Relaxed point defects in NiPdSi2 (Pmc21)

Each is one defect in a periodic cell, named by the atoms that it adds and removes. Nearby atoms may have rearranged, and its site needn't be the most stable one. Unless it was free, the lattice is the bulk crystal's, which may come from another functional.

Sc in place of one Ni atom (Ni15Pd16ScSi32), relaxed in r2SCAN:
64
Lattice="-6.7318 5.8877 5.3755 -6.7318 5.8877 -5.3755 -6.7318 -5.8877 -5.3755" pbc="T T T"
Si -13.464 1.916 -8.769
Ni -10.117 -0.34 -8.06
Si -11.77 0.9 -7.031
Si -10.178 -1.752 -6.299
Si -16.843 4.093 -6.282
Si -10.084 4.093 -6.282
Si -13.464 4.095 -6.246
Ni -10.119 0.334 -5.387
Pd -8.553 -3.229 -5.321
Ni -13.464 0.31 -5.343
Pd -8.429 2.486 -5.335
Pd -15.145 2.563 -5.309
Pd -11.782 2.563 -5.309
Si -8.407 -0.899 -4.416
Si -18.534 4.882 -4.369
Si -8.393 4.882 -4.369
Si -15.203 5.022 -4.387
Si -11.724 5.022 -4.387
Si -11.775 -0.891 -4.336
Si -6.732 1.736 -3.611
Si -13.464 1.806 -3.585
Si -10.06 1.803 -3.619
Si -16.859 7.656 -3.58
Si -13.464 7.679 -3.592
Si -10.068 7.656 -3.58
Ni -9.991 -0.361 -2.751
Ni -3.473 -0.361 -2.751
Ni -6.732 -0.347 -2.664
Ni -13.464 5.547 -2.706
Ni -10.078 5.547 -2.685
Ni -6.732 5.597 -2.665
Pd -8.432 -2.518 -2.606
Pd -5.032 -2.518 -2.606
Pd -8.361 3.293 -2.634
Pd -5.103 3.293 -2.634
Pd -15.129 3.353 -2.644
Pd -11.798 3.353 -2.644
Si -11.551 0.964 -1.866
Si -15.148 6.739 -1.703
Si -11.779 6.739 -1.703
Si -8.425 6.787 -1.655
Si -8.396 0.854 -1.629
Si -5.068 0.854 -1.629
Si -13.464 4.058 -0.89
Si -10.017 4.135 -0.923
Si -6.732 4.081 -0.874
Si -13.464 9.899 -0.896
Sc -13.464 0.608 -0.176
Ni -10.219 0.309 -0.003
Ni -6.732 0.314 0.03
Ni -3.245 0.309 -0.003
Ni -13.464 6.188 -0.03
Ni -10.076 6.222 -0.012
Pd -11.767 8.374 0.041
Pd -8.441 2.542 0.056
Pd -5.023 2.542 0.056
Pd -11.642 2.658 0.054
Si -11.788 4.989 0.959
Si -8.421 4.997 1.04
Si -10.135 7.691 1.756
Pd -8.432 3.298 2.742
Pd -5.032 3.298 2.742
Ni -6.732 5.611 2.687
Si -8.644 6.852 3.509

Sc in place of one Pd atom (Ni16Pd15ScSi32), relaxed in r2SCAN:
64
Lattice="-6.7318 5.8877 5.3755 -6.7318 5.8877 -5.3755 -6.7318 -5.8877 -5.3755" pbc="T T T"
Si -13.6 1.722 -8.847
Ni -10.077 -0.369 -8.025
Si -11.776 0.869 -7.063
Si -10.043 -1.83 -6.266
Si -16.8 4.1 -6.272
Si -13.443 4.113 -6.306
Si -10.11 4.114 -6.306
Ni -13.446 0.307 -5.382
Ni -10.107 0.307 -5.382
Ni -6.745 0.423 -5.375
Ni -6.774 -5.595 -5.347
Pd -8.307 -3.325 -5.325
Pd -15.102 2.562 -5.327
Pd -11.776 2.568 -5.347
Pd -8.452 2.562 -5.327
Si -11.777 -0.909 -4.396
Si -8.393 -0.879 -4.397
Si -18.508 5.042 -4.368
Si -15.098 4.968 -4.383
Si -11.777 4.996 -4.387
Si -8.455 4.968 -4.382
Si -13.454 1.769 -3.601
Si -10.1 1.769 -3.601
Si -6.736 1.839 -3.583
Si -13.462 7.711 -3.62
Si -10.091 7.711 -3.62
Si -16.685 7.609 -3.472
Pd -5.045 -2.615 -2.666
Ni -10.055 -0.364 -2.736
Ni -6.712 -0.301 -2.711
Pd -11.777 3.28 -2.651
Ni -13.427 5.599 -2.695
Ni -10.127 5.599 -2.695
Pd -8.444 -2.526 -2.636
Pd -15.102 3.337 -2.64
Pd -8.451 3.337 -2.64
Pd -5.045 3.347 -2.637
Ni -6.744 5.518 -2.649
Si -11.777 0.765 -1.816
Si -8.426 0.894 -1.685
Si -5.045 0.91 -1.695
Si -15.13 6.768 -1.668
Si -11.777 6.836 -1.68
Si -8.423 6.768 -1.668
Si -6.778 4.057 -0.891
Si -13.427 4.201 -0.896
Si -10.127 4.201 -0.896
Si -13.485 9.988 -0.897
Ni -10.048 0.292 0.028
Ni -6.73 0.345 -0.004
Ni -3.36 0.345 -0.004
Pd -5.045 2.564 0.039
Ni -10.077 6.311 0
Pd -11.777 8.497 0.045
Sc -11.777 2.433 0.126
Pd -8.515 2.563 0.05
Si -11.777 5.022 0.942
Si -8.429 5.009 0.978
Si -10.086 7.726 1.792
Ni -6.767 5.524 2.639
Pd -8.378 3.362 2.739
Pd -5.045 3.351 2.726
Ni -10.109 5.587 2.665
Si -8.396 6.782 3.69

Sc in place of one Si atom (Ni16Pd16ScSi31), relaxed in r2SCAN:
64
Lattice="-6.7318 5.8877 5.3755 -6.7318 5.8877 -5.3755 -6.7318 -5.8877 -5.3755" pbc="T T T"
Si -13.501 1.766 -9.008
Sc -11.781 0.532 -7.034
Si -10.049 -1.689 -6.329
Si -16.824 4.067 -6.283
Si -13.396 4.078 -6.306
Si -10.165 4.078 -6.306
Ni -6.745 0.34 -5.382
Pd -8.459 -3.318 -5.324
Pd -15.12 2.566 -5.326
Pd -11.781 2.551 -5.285
Pd -8.441 2.566 -5.326
Ni -13.598 0.327 -5.181
Ni -9.963 0.327 -5.181
Si -15.014 4.945 -4.499
Si -8.547 4.945 -4.499
Si -11.781 -0.798 -4.368
Si -18.512 5.039 -4.416
Si -8.347 -0.917 -4.308
Si -11.781 5.016 -4.289
Si -6.725 1.822 -3.596
Si -16.791 7.653 -3.632
Si -13.443 7.702 -3.592
Si -10.118 7.702 -3.592
Si -13.418 1.802 -3.524
Si -10.144 1.802 -3.524
Ni -16.588 5.477 -2.948
Ni -6.973 5.477 -2.948
Pd -5.049 -2.612 -2.663
Ni -6.661 -0.315 -2.695
Ni -3.437 -0.315 -2.695
Ni -13.525 5.588 -2.664
Ni -10.036 5.588 -2.664
Pd -8.402 -2.563 -2.63
Ni -10.07 -0.319 -2.632
Pd -15.092 3.299 -2.647
Pd -8.469 3.299 -2.647
Pd -11.781 3.369 -2.592
Pd -5.049 3.436 -2.635
Si -8.351 0.894 -1.681
Si -5.049 0.996 -1.715
Si -15.251 6.774 -1.658
Si -11.781 6.773 -1.689
Si -8.31 6.774 -1.658
Si -11.781 0.857 -1.636
Si -6.78 4.198 -0.953
Si -13.477 4.099 -0.883
Si -10.084 4.099 -0.883
Si -13.469 9.954 -0.907
Ni -13.523 0.309 -0.071
Ni -10.038 0.309 -0.071
Ni -6.633 0.349 -0.012
Ni -3.465 0.349 -0.012
Pd -5.049 2.634 0.03
Ni -10.084 6.227 -0.007
Pd -11.781 8.45 0.045
Pd -11.781 2.554 0.052
Pd -8.37 2.57 0.052
Si -11.781 4.989 0.974
Si -8.482 4.971 1.067
Si -10.104 7.709 1.779
Pd -8.427 3.324 2.746
Pd -5.049 3.358 2.709
Ni -6.76 5.569 2.743
Si -8.479 6.781 3.695

Bi in place of one Ni atom (BiNi15Pd16Si32), relaxed in r2SCAN:
64
Lattice="-6.7318 5.8877 5.3755 -6.7318 5.8877 -5.3755 -6.7318 -5.8877 -5.3755" pbc="T T T"
Si -13.459 1.924 -8.574
Ni -10.055 -0.342 -7.982
Si -11.728 0.846 -6.974
Si -16.789 4.124 -6.288
Si -13.46 4.121 -6.279
Si -10.13 4.125 -6.288
Si -10.112 -1.789 -6.241
Ni -10.066 0.335 -5.366
Bi -6.728 -5.66 -5.269
Pd -8.446 -3.287 -5.344
Ni -13.46 0.323 -5.324
Pd -15.121 2.577 -5.327
Pd -11.798 2.577 -5.327
Pd -8.401 2.556 -5.336
Si -11.757 -0.872 -4.368
Si -8.371 -0.886 -4.396
Si -15.137 5.031 -4.386
Si -11.782 5.031 -4.386
Si -18.121 4.835 -4.296
Si -8.798 4.835 -4.296
Si -13.459 1.812 -3.584
Si -10.053 1.827 -3.635
Si -6.728 1.772 -3.589
Si -16.873 7.595 -3.628
Si -10.046 7.595 -3.628
Si -13.46 7.726 -3.586
Ni -10.013 -0.317 -2.751
Ni -6.728 -0.343 -2.692
Ni -13.459 5.588 -2.707
Pd -8.486 -2.536 -2.64
Pd -4.969 -2.535 -2.64
Pd -8.366 3.309 -2.604
Pd -5.09 3.309 -2.604
Pd -15.119 3.376 -2.641
Pd -11.8 3.377 -2.641
Ni -10.132 5.545 -2.607
Ni -6.728 5.597 -2.51
Si -11.604 1.021 -1.893
Si -8.367 0.899 -1.692
Si -5.089 0.899 -1.692
Si -15.125 6.787 -1.694
Si -11.794 6.787 -1.694
Si -8.46 6.734 -1.598
Si -13.46 9.595 -1.28
Si -13.46 4.132 -0.906
Si -10.076 4.099 -0.865
Si -6.728 4.088 -0.826
Ni -10.048 0.375 -0.109
Ni -3.408 0.374 -0.108
Ni -6.728 0.352 0.008
Pd -11.741 2.6 0.031
Ni -13.46 6.248 -0.025
Ni -10.121 6.223 0.009
Pd -11.786 8.444 0.039
Pd -8.409 2.559 0.053
Pd -5.047 2.559 0.053
Si -11.817 5.002 0.979
Si -8.431 5.016 1.008
Si -10.134 7.715 1.741
Ni -10.174 5.571 2.625
Pd -8.581 3.324 2.701
Pd -4.875 3.325 2.701
Ni -6.728 5.585 2.663
Si -8.584 6.909 3.482

Bi in place of one Pd atom (BiNi16Pd15Si32), relaxed in r2SCAN:
64
Lattice="-6.7318 5.8877 5.3755 -6.7318 5.8877 -5.3755 -6.7318 -5.8877 -5.3755" pbc="T T T"
Si -13.626 1.707 -8.856
Si -11.777 0.89 -7.096
Si -10.105 -1.788 -6.282
Si -16.787 4.065 -6.267
Si -13.443 4.094 -6.292
Si -10.11 4.095 -6.293
Ni -13.418 0.322 -5.378
Ni -10.135 0.322 -5.379
Ni -6.734 0.404 -5.358
Pd -11.776 2.549 -5.358
Ni -6.796 -5.618 -5.342
Pd -8.462 -3.321 -5.315
Pd -15.092 2.544 -5.327
Pd -8.462 2.544 -5.327
Si -11.777 -0.904 -4.379
Si -8.413 -0.871 -4.397
Si -18.508 4.972 -4.399
Si -15.09 4.955 -4.396
Si -11.776 4.995 -4.425
Si -8.463 4.955 -4.396
Si -13.425 1.77 -3.581
Si -10.13 1.77 -3.58
Si -6.747 1.825 -3.574
Si -13.444 7.705 -3.6
Si -10.109 7.705 -3.6
Si -16.657 7.594 -3.479
Pd -5.044 -2.56 -2.664
Ni -9.996 -0.366 -2.71
Ni -6.769 -0.304 -2.667
Pd -11.778 3.347 -2.711
Ni -16.828 5.515 -2.695
Ni -6.727 5.516 -2.693
Ni -13.433 5.594 -2.744
Ni -10.121 5.594 -2.742
Pd -8.416 -2.537 -2.642
Pd -15.103 3.33 -2.645
Pd -8.451 3.33 -2.645
Pd -5.045 3.325 -2.644
Si -11.777 0.531 -1.771
Si -8.417 0.923 -1.664
Si -5.045 0.896 -1.7
Si -11.777 6.811 -1.702
Si -15.127 6.739 -1.647
Si -8.426 6.741 -1.649
Si -6.717 4.098 -0.907
Si -13.651 4.27 -0.941
Si -9.903 4.268 -0.94
Si -13.498 9.952 -0.892
Ni -10.025 0.271 0.035
Ni -6.715 0.334 -0.014
Ni -3.375 0.335 -0.015
Bi -11.776 2.572 -0.014
Pd -5.044 2.557 0.044
Ni -10.087 6.292 0.017
Pd -11.777 8.463 0.042
Pd -8.36 2.566 0.061
Si -8.408 5.016 0.978
Si -11.776 5.286 1.176
Si -10.075 7.713 1.801
Pd -8.404 3.351 2.734
Pd -5.046 3.359 2.736
Ni -6.826 5.522 2.665
Ni -10.052 5.585 2.708
Si -8.405 6.81 3.712

Bi in place of one Si atom (BiNi16Pd16Si31), relaxed in r2SCAN:
64
Lattice="-6.7318 5.8877 5.3755 -6.7318 5.8877 -5.3755 -6.7318 -5.8877 -5.3755" pbc="T T T"
Si -13.53 1.799 -9.055
Bi -11.781 0.809 -7.008
Si -10.061 -1.774 -6.309
Si -16.818 4.06 -6.289
Si -13.452 4.138 -6.296
Si -10.109 4.138 -6.296
Ni -6.737 0.336 -5.378
Pd -8.441 -3.341 -5.338
Pd -15.118 2.555 -5.33
Pd -8.444 2.555 -5.33
Ni -13.592 0.279 -5.227
Ni -9.969 0.279 -5.227
Pd -11.781 2.738 -5.231
Si -18.512 4.954 -4.441
Si -15.083 4.965 -4.438
Si -8.478 4.965 -4.438
Si -11.781 -0.886 -4.332
Si -8.346 -0.936 -4.342
Si -11.781 5.066 -4.318
Si -16.763 7.686 -3.679
Si -6.741 1.811 -3.598
Si -13.457 7.691 -3.589
Si -10.104 7.691 -3.589
Si -13.448 1.793 -3.539
Si -10.113 1.793 -3.539
Ni -16.66 5.484 -2.849
Ni -6.901 5.484 -2.849
Pd -5.049 -2.488 -2.675
Ni -10.093 -0.336 -2.655
Ni -6.714 -0.304 -2.697
Ni -3.384 -0.304 -2.697
Pd -5.049 3.355 -2.658
Ni -13.466 5.571 -2.679
Ni -10.095 5.571 -2.679
Pd -8.394 -2.563 -2.632
Pd -15.106 3.316 -2.648
Pd -11.781 3.349 -2.592
Pd -8.455 3.316 -2.648
Si -11.781 0.873 -1.666
Si -8.397 0.893 -1.696
Si -5.049 0.935 -1.699
Si -15.148 6.77 -1.679
Si -11.781 6.775 -1.687
Si -8.413 6.77 -1.679
Si -13.463 4.095 -0.893
Si -10.098 4.095 -0.893
Si -6.769 4.114 -0.934
Si -13.475 9.947 -0.913
Ni -13.478 0.298 -0.038
Ni -10.083 0.298 -0.038
Ni -6.709 0.361 -0.007
Ni -3.389 0.361 -0.007
Pd -8.388 2.547 0.037
Pd -5.049 2.599 0.032
Ni -10.093 6.224 -0.003
Pd -11.781 8.43 0.043
Pd -11.781 2.539 0.057
Si -11.781 5.019 0.974
Si -8.483 4.952 1.033
Si -10.089 7.699 1.777
Pd -8.436 3.324 2.744
Pd -5.049 3.324 2.733
Ni -6.736 5.552 2.72
Si -8.433 6.78 3.68

In in place of one Ni atom (InNi15Pd16Si32), relaxed in r2SCAN:
64
Lattice="-6.7318 5.8877 5.3755 -6.7318 5.8877 -5.3755 -6.7318 -5.8877 -5.3755" pbc="T T T"
Si -13.464 1.932 -8.725
Ni -10.065 -0.341 -8.018
Si -11.763 0.864 -7.039
Si -10.108 -1.796 -6.255
Si -16.826 4.113 -6.279
Si -13.464 4.1 -6.279
Si -10.101 4.113 -6.279
Ni -13.464 0.322 -5.365
Ni -10.1 0.324 -5.381
Pd -8.417 -3.303 -5.336
Pd -8.426 2.531 -5.328
Pd -15.14 2.563 -5.336
Pd -11.787 2.563 -5.336
Si -11.782 -0.881 -4.367
Si -8.399 -0.882 -4.391
Si -15.156 5.017 -4.39
Si -11.771 5.017 -4.39
Si -18.297 4.869 -4.284
Si -8.63 4.869 -4.284
Si -13.464 1.804 -3.604
Si -10.074 1.804 -3.628
Si -6.732 1.762 -3.583
Si -16.85 7.636 -3.609
Si -10.077 7.636 -3.609
Si -13.464 7.704 -3.586
Ni -10.047 -0.332 -2.728
Ni -6.732 -0.345 -2.678
Ni -3.416 -0.332 -2.728
Ni -13.464 5.571 -2.711
Ni -6.732 5.578 -2.672
Pd -8.48 -2.532 -2.637
Pd -4.984 -2.532 -2.637
Pd -8.395 3.288 -2.603
Pd -5.068 3.288 -2.603
Pd -15.131 3.364 -2.649
Pd -11.796 3.364 -2.649
Ni -10.13 5.547 -2.643
Si -11.629 1.007 -1.863
Si -8.395 0.872 -1.666
Si -5.069 0.872 -1.666
Si -15.127 6.776 -1.691
Si -11.8 6.776 -1.691
Si -8.432 6.752 -1.663
Si -13.464 9.739 -1.076
Si -13.464 4.126 -0.912
Si -10.087 4.092 -0.88
Si -6.732 4.103 -0.881
Ni -10.105 0.348 -0.045
Ni -6.732 0.332 0.01
Ni -3.358 0.348 -0.045
In -13.464 0.366 -0.014
Pd -11.779 2.585 0.039
Ni -13.464 6.23 -0.009
Ni -10.095 6.212 -0.006
Pd -11.769 8.419 0.048
Pd -8.406 2.554 0.055
Pd -5.058 2.554 0.055
Si -11.796 5.006 0.984
Si -8.413 5.006 1.009
Si -10.122 7.692 1.748
Pd -8.497 3.328 2.718
Pd -4.966 3.328 2.718
Ni -6.732 5.598 2.716
Si -8.566 6.895 3.512

In in place of one Pd atom (InNi16Pd15Si32), relaxed in r2SCAN:
64
Lattice="-6.7318 5.8877 5.3755 -6.7318 5.8877 -5.3755 -6.7318 -5.8877 -5.3755" pbc="T T T"
Si -13.585 1.731 -8.859
Ni -10.089 -0.358 -8.049
Si -11.777 0.876 -7.064
Si -10.086 -1.8 -6.27
Si -16.816 4.098 -6.274
Si -13.451 4.09 -6.288
Si -10.101 4.091 -6.289
Ni -6.722 -5.563 -5.353
Ni -13.446 0.321 -5.373
Ni -10.108 0.321 -5.373
Ni -6.728 0.377 -5.368
Pd -8.395 -3.331 -5.326
Pd -15.128 2.558 -5.332
Pd -11.776 2.561 -5.345
Pd -8.426 2.557 -5.331
Si -11.777 -0.897 -4.379
Si -8.401 -0.877 -4.382
Si -18.509 4.979 -4.359
Si -15.136 4.984 -4.396
Si -11.776 4.984 -4.4
Si -8.417 4.984 -4.396
Si -13.457 1.79 -3.592
Si -10.097 1.79 -3.592
Si -6.728 1.805 -3.578
Si -13.454 7.701 -3.61
Si -10.1 7.701 -3.61
Si -16.7 7.619 -3.484
Pd -5.045 -2.595 -2.694
Ni -10.039 -0.349 -2.712
Ni -6.74 -0.319 -2.672
Ni -3.349 -0.319 -2.673
Pd -15.137 3.338 -2.651
Pd -8.417 3.338 -2.651
Ni -6.732 5.53 -2.674
Ni -13.438 5.584 -2.738
Ni -10.116 5.583 -2.737
Pd -8.427 -2.538 -2.642
Pd -11.778 3.32 -2.628
Pd -5.044 3.323 -2.634
Si -11.777 0.734 -1.829
Si -8.416 0.903 -1.676
Si -5.045 0.889 -1.683
Si -15.122 6.753 -1.659
Si -11.777 6.811 -1.705
Si -8.432 6.752 -1.659
Si -6.735 4.087 -0.895
Si -13.569 4.22 -0.948
Si -9.986 4.219 -0.948
Si -13.469 9.986 -0.898
Ni -10.1 0.323 0.022
Ni -6.729 0.329 -0.007
Ni -3.36 0.329 -0.007
In -11.777 2.506 0.048
Pd -8.425 2.556 0.05
Pd -5.045 2.556 0.045
Ni -10.093 6.265 0.008
Pd -11.776 8.461 0.043
Si -8.42 5.009 0.992
Si -11.776 5.148 1.086
Si -10.094 7.693 1.797
Pd -8.394 3.349 2.734
Pd -5.045 3.348 2.729
Ni -6.783 5.539 2.663
Si -8.406 6.791 3.7

In in place of one Si atom (InNi16Pd16Si31), relaxed in r2SCAN:
64
Lattice="-6.7318 5.8877 5.3755 -6.7318 5.8877 -5.3755 -6.7318 -5.8877 -5.3755" pbc="T T T"
Si -13.496 1.784 -9.011
In -11.775 0.783 -7.02
Si -10.063 -1.748 -6.316
Si -16.819 4.07 -6.284
Si -13.43 4.109 -6.302
Si -10.123 4.108 -6.303
Ni -6.736 0.336 -5.376
Pd -8.434 -3.333 -5.33
Pd -15.115 2.56 -5.329
Pd -8.439 2.559 -5.329
Ni -13.562 0.298 -5.244
Ni -9.991 0.298 -5.241
Pd -11.777 2.672 -5.241
Si -11.776 -0.863 -4.359
Si -18.508 5 -4.399
Si -15.074 4.961 -4.444
Si -8.479 4.961 -4.442
Si -8.362 -0.921 -4.342
Si -11.777 5.031 -4.321
Si -13.436 1.797 -3.551
Si -10.118 1.798 -3.551
Si -6.733 1.815 -3.599
Si -16.789 7.672 -3.636
Si -13.451 7.696 -3.595
Si -10.103 7.695 -3.594
Ni -16.648 5.488 -2.844
Ni -6.905 5.488 -2.841
Pd -5.046 -2.521 -2.673
Ni -10.089 -0.326 -2.654
Ni -6.708 -0.304 -2.694
Ni -3.38 -0.304 -2.693
Pd -5.045 3.367 -2.653
Ni -13.484 5.58 -2.672
Ni -10.073 5.578 -2.674
Pd -8.401 -2.558 -2.635
Pd -15.103 3.312 -2.646
Pd -8.45 3.312 -2.645
Pd -11.778 3.354 -2.593
Si -11.778 0.875 -1.656
Si -8.391 0.897 -1.687
Si -5.044 0.939 -1.7
Si -15.178 6.783 -1.675
Si -11.777 6.776 -1.686
Si -8.379 6.781 -1.676
Si -13.467 4.097 -0.889
Si -10.088 4.097 -0.89
Si -6.757 4.139 -0.94
Si -13.466 9.957 -0.908
Ni -13.483 0.306 -0.032
Ni -10.07 0.306 -0.035
Ni -6.688 0.349 -0.006
Ni -3.401 0.348 -0.006
Pd -8.388 2.555 0.045
Pd -5.044 2.605 0.029
Ni -10.086 6.224 -0.001
Pd -11.776 8.44 0.043
Pd -11.777 2.551 0.051
Si -11.776 5.013 0.983
Si -8.459 4.967 1.033
Si -10.087 7.703 1.777
Pd -8.419 3.33 2.74
Pd -5.045 3.335 2.724
Ni -6.732 5.56 2.721
Si -8.429 6.785 3.688

P in place of one Ni atom (Ni15PPd16Si32), relaxed in r2SCAN:
64
Lattice="-6.7318 5.8877 5.3755 -6.7318 5.8877 -5.3755 -6.7318 -5.8877 -5.3755" pbc="T T T"
Si -13.464 1.826 -9.083
Ni -10.155 -0.318 -8.07
Si -11.816 0.934 -7.077
Si -10.172 -1.741 -6.288
Si -16.784 4.109 -6.288
Si -13.464 4.117 -6.279
Si -10.143 4.109 -6.288
Ni -10.158 0.344 -5.371
Pd -8.513 -3.226 -5.318
Ni -13.464 0.341 -5.34
Pd -8.51 2.496 -5.337
Pd -15.122 2.567 -5.319
Pd -11.805 2.567 -5.319
Si -8.431 -0.851 -4.396
Si -18.376 4.903 -4.403
Si -8.551 4.903 -4.403
Si -15.132 5.008 -4.365
Si -11.795 5.008 -4.365
Si -11.8 -0.867 -4.331
Si -10.11 1.806 -3.581
Si -6.732 1.774 -3.623
Si -16.868 7.668 -3.606
Si -13.464 7.701 -3.582
Si -10.059 7.668 -3.606
Si -13.464 1.784 -3.543
Ni -10.056 -0.318 -2.701
Ni -6.732 -0.324 -2.7
Ni -3.408 -0.318 -2.701
Ni -13.464 5.577 -2.68
Ni -10.04 5.569 -2.694
Ni -6.732 5.603 -2.668
Pd -8.401 -2.534 -2.644
Pd -5.063 -2.534 -2.644
Pd -8.361 3.326 -2.65
Pd -5.102 3.326 -2.65
Pd -15.131 3.362 -2.624
Pd -11.796 3.362 -2.624
Si -8.385 0.897 -1.678
Si -5.079 0.897 -1.678
Si -11.653 0.981 -1.698
Si -15.183 6.736 -1.697
Si -11.744 6.736 -1.697
Si -8.38 6.822 -1.702
Si -13.464 9.584 -1.032
Si -13.464 4.102 -0.881
Si -10.023 4.146 -0.912
Si -6.732 4.119 -0.871
P -13.464 11.656 -0.089
Ni -10.066 0.339 -0.019
Ni -6.732 0.343 0.014
Ni -3.398 0.339 -0.019
Pd -8.405 2.57 0.047
Pd -5.058 2.57 0.047
Ni -13.464 6.228 -0.024
Ni -10.037 6.232 0.004
Pd -11.685 8.384 0.038
Pd -11.682 2.662 0.057
Si -11.764 5.037 0.98
Si -8.395 5.021 1.045
Si -10.085 7.693 1.795
Pd -8.486 3.327 2.73
Pd -4.978 3.327 2.73
Ni -6.732 5.612 2.877
Si -8.542 6.869 3.678

P in place of one Pd atom (Ni16PPd15Si32), relaxed in r2SCAN:
64
Lattice="-6.7318 5.8877 5.3755 -6.7318 5.8877 -5.3755 -6.7318 -5.8877 -5.3755" pbc="T T T"
Si -13.55 1.74 -9.016
Si -11.777 0.879 -7.14
Si -10.118 -1.78 -6.306
Si -16.777 4.029 -6.257
Si -13.418 4.085 -6.34
Si -10.135 4.086 -6.34
Ni -6.871 -5.656 -5.361
Ni -13.416 0.32 -5.378
Ni -10.138 0.32 -5.378
Ni -6.814 0.374 -5.37
Pd -11.777 2.544 -5.396
Pd -8.492 -3.337 -5.327
Pd -15.048 2.528 -5.33
Pd -8.505 2.528 -5.33
Si -15.028 4.922 -4.385
Si -8.525 4.922 -4.386
Si -18.509 5.044 -4.426
Si -11.777 4.957 -4.388
Si -11.777 -0.899 -4.345
Si -8.479 -0.875 -4.347
Si -13.395 1.762 -3.568
Si -10.159 1.762 -3.568
Si -6.772 1.83 -3.591
Si -16.735 7.627 -3.64
Si -13.432 7.665 -3.591
Si -10.121 7.666 -3.591
Pd -5.045 -2.619 -2.831
Pd -8.426 -2.556 -2.651
Ni -6.746 -0.317 -2.718
Pd -11.776 3.305 -2.652
Pd -5.045 3.341 -2.668
Ni -16.815 5.532 -2.737
Ni -6.739 5.532 -2.737
Ni -13.435 5.563 -2.658
Ni -10.118 5.563 -2.658
Ni -10.155 -0.315 -2.606
Pd -15.068 3.31 -2.628
Pd -8.486 3.31 -2.628
Si -8.419 0.886 -1.681
Si -5.045 0.908 -1.733
Si -15.17 6.776 -1.708
Si -8.383 6.776 -1.709
Si -11.777 6.781 -1.65
Si -11.777 0.912 -1.304
Si -6.704 4.108 -0.93
Si -13.508 9.917 -0.881
Si -13.571 4.155 -0.844
Si -9.982 4.155 -0.844
P -11.776 3.007 -0.06
Ni -9.951 0.231 0.015
Ni -6.676 0.311 -0.022
Ni -3.414 0.311 -0.022
Pd -8.329 2.55 0.049
Pd -5.045 2.555 0.034
Ni -10.008 6.262 0.006
Pd -11.777 8.448 0.054
Si -8.343 5.013 1.028
Si -11.776 5.282 1.06
Si -10.049 7.718 1.785
Pd -8.396 3.331 2.725
Ni -10.075 5.57 2.657
Pd -5.045 3.323 2.753
Ni -6.667 5.573 2.769
Si -8.402 6.774 3.695

P in place of one Si atom (Ni16PPd16Si31), relaxed in r2SCAN:
64
Lattice="-6.7318 5.8877 5.3755 -6.7318 5.8877 -5.3755 -6.7318 -5.8877 -5.3755" pbc="T T T"
Si -13.469 1.81 -8.981
Ni -10.143 -0.3 -8.041
P -11.776 0.91 -7.044
Si -10.099 -1.806 -6.278
Si -16.822 4.097 -6.282
Si -13.471 4.109 -6.274
Si -10.083 4.109 -6.273
Ni -13.443 0.324 -5.393
Ni -10.112 0.325 -5.393
Pd -8.412 -3.331 -5.336
Pd -15.145 2.554 -5.335
Pd -11.778 2.571 -5.344
Pd -8.408 2.555 -5.335
Si -11.777 -0.904 -4.362
Si -8.417 -0.884 -4.386
Si -18.508 4.968 -4.396
Si -15.16 5.014 -4.35
Si -11.777 5.002 -4.38
Si -8.393 5.014 -4.35
Si -13.468 1.795 -3.597
Si -10.086 1.795 -3.597
Si -6.729 1.789 -3.596
Si -16.816 7.698 -3.604
Si -13.464 7.68 -3.587
Si -10.09 7.68 -3.587
Ni -10.094 -0.321 -2.688
Ni -6.734 -0.324 -2.685
Pd -11.777 3.329 -2.651
Ni -13.454 5.56 -2.691
Ni -10.1 5.56 -2.692
Ni -6.676 5.588 -2.666
Pd -8.405 -2.549 -2.646
Pd -5.045 -2.548 -2.648
Pd -15.153 3.338 -2.646
Pd -8.401 3.339 -2.647
Pd -5.044 3.325 -2.644
Si -11.777 0.9 -1.696
Si -8.413 0.893 -1.687
Si -5.045 0.883 -1.682
Si -15.134 6.774 -1.691
Si -11.777 6.777 -1.69
Si -8.419 6.774 -1.692
Si -13.459 4.096 -0.911
Si -10.095 4.096 -0.911
Si -6.723 4.082 -0.903
Si -13.462 9.984 -0.906
Ni -13.448 0.327 0.01
Ni -10.105 0.327 0.01
Ni -6.741 0.327 0.007
Ni -3.349 0.328 0.008
Pd -5.045 2.546 0.05
Pd -11.777 2.554 0.047
Pd -8.409 2.556 0.04
Ni -13.455 6.21 0
Ni -10.097 6.21 0
Pd -11.777 8.439 0.042
Si -11.776 4.995 1.004
Si -8.405 5.003 0.99
Si -10.092 7.676 1.78
Pd -8.417 3.339 2.73
Pd -5.044 3.332 2.738
Ni -10.088 5.564 2.691
Ni -6.728 5.566 2.688
Si -8.409 6.781 3.689
